Relaxed point defects in Li2O (Fm-3m)

Each is one defect in a periodic cell, named by the atoms that it adds and removes. Nearby atoms may have rearranged, and its site needn't be the most stable one. Unless it was free, the lattice is the bulk crystal's, which may come from another functional.

One O vacancy (Li72O35), relaxed in r2SCAN:
107
Lattice="0 -4.5727 9.1454 9.1454 0 4.5727 -13.7181 13.7181 -13.7181" pbc="T T T"
Li -12.527 12.527 -12.527
Li -10.289 10.289 -10.289
Li -10.293 12.574 -10.285
Li -8.018 12.576 -10.286
O -9.146 9.146 -9.146
O -11.434 11.432 -9.145
O -6.877 11.414 -9.146
Li -8.003 8.003 -8.003
Li -10.286 10.288 -8.006
Li -8.006 10.285 -8.004
Li -5.765 12.526 -7.954
O -11.414 9.146 -6.877
O -6.858 9.142 -6.862
O -4.573 11.414 -6.844
Li -5.715 5.715 -5.715
Li -10.272 8.007 -5.716
Li -7.995 8.004 -5.718
Li -5.714 8 -5.723
Li -10.272 10.288 -5.715
Li -7.995 10.29 -5.718
Li -5.714 10.284 -5.72
Li -3.429 10.285 -5.72
O -4.572 4.572 -4.572
O -6.856 6.86 -4.576
O -2.286 6.859 -4.573
O -9.135 9.147 -4.577
O -4.571 9.141 -4.583
Li -3.429 3.429 -3.429
Li -8 5.723 -3.428
Li -5.714 5.712 -3.434
Li -3.43 5.712 -3.433
Li -1.144 5.718 -3.423
Li -10.273 8.007 -3.432
Li -7.998 8.004 -3.434
Li -5.711 8.003 -3.446
Li -3.43 8.003 -3.446
Li -1.139 8.004 -3.433
Li -5.711 10.286 -3.445
Li -3.43 10.286 -3.445
O -6.859 4.573 -2.286
O -2.286 4.573 -2.285
O -4.572 6.841 -2.304
O -9.145 6.861 -2.286
O 0.003 6.862 -2.285
O -6.874 9.145 -2.304
Li -1.191 1.191 -1.191
Li -5.764 7.953 -1.192
Li -3.381 7.954 -1.193
Li -3.433 3.425 -1.144
Li -1.141 3.445 -1.139
Li 1.143 3.446 -1.138
Li -8.006 5.713 -1.143
Li -5.715 5.699 -1.143
Li -3.432 5.7 -1.142
Li -1.139 5.72 -1.141
Li 1.146 5.723 -1.141
O -2.304 2.302 0.001
O 2.304 2.304 0
O -4.577 4.563 -0.001
O 0.004 4.583 0.001
O -2.269 6.844 -0.001
Li -5.718 3.422 1.141
Li -3.434 3.425 1.141
Li -1.141 3.445 1.142
Li 1.143 3.446 1.143
Li 3.433 3.433 1.143
Li -5.716 5.699 1.138
Li -3.432 5.7 1.139
Li -1.14 5.72 1.144
Li -1.192 1.192 1.193
Li 1.192 1.193 1.192
O -2.304 0 2.304
O 2.302 0.001 2.304
O -4.576 2.283 2.285
O 0 2.304 2.304
O 4.573 2.285 2.286
O -2.286 4.573 2.285
Li -1.142 -1.141 3.445
Li 1.139 -1.141 3.445
Li -3.434 1.142 3.433
Li -1.143 1.143 3.446
Li 1.138 1.143 3.446
Li 3.425 1.141 3.434
Li 5.7 1.139 3.432
Li -3.428 3.427 3.423
Li -1.143 3.433 3.433
Li 1.142 3.433 3.434
Li 3.427 3.423 3.428
O -0.001 0.004 4.583
O 4.563 -0.001 4.577
O 2.283 2.285 4.576
Li -1.144 -1.14 5.72
Li 1.141 -1.139 5.72
Li 3.423 -1.144 5.718
Li 5.699 -1.143 5.715
Li 1.141 1.146 5.723
Li 3.422 1.141 5.718
Li 5.699 1.138 5.716
O 0.001 -2.269 6.844
O 4.573 -2.286 6.859
O 2.285 0.003 6.862
Li 1.193 -3.381 7.954
Li 3.433 -1.139 8.004
Li 5.713 -1.143 8.006
O 6.861 -2.286 9.145
Li 3.445 -3.43 10.286
Li 5.72 -3.429 10.285
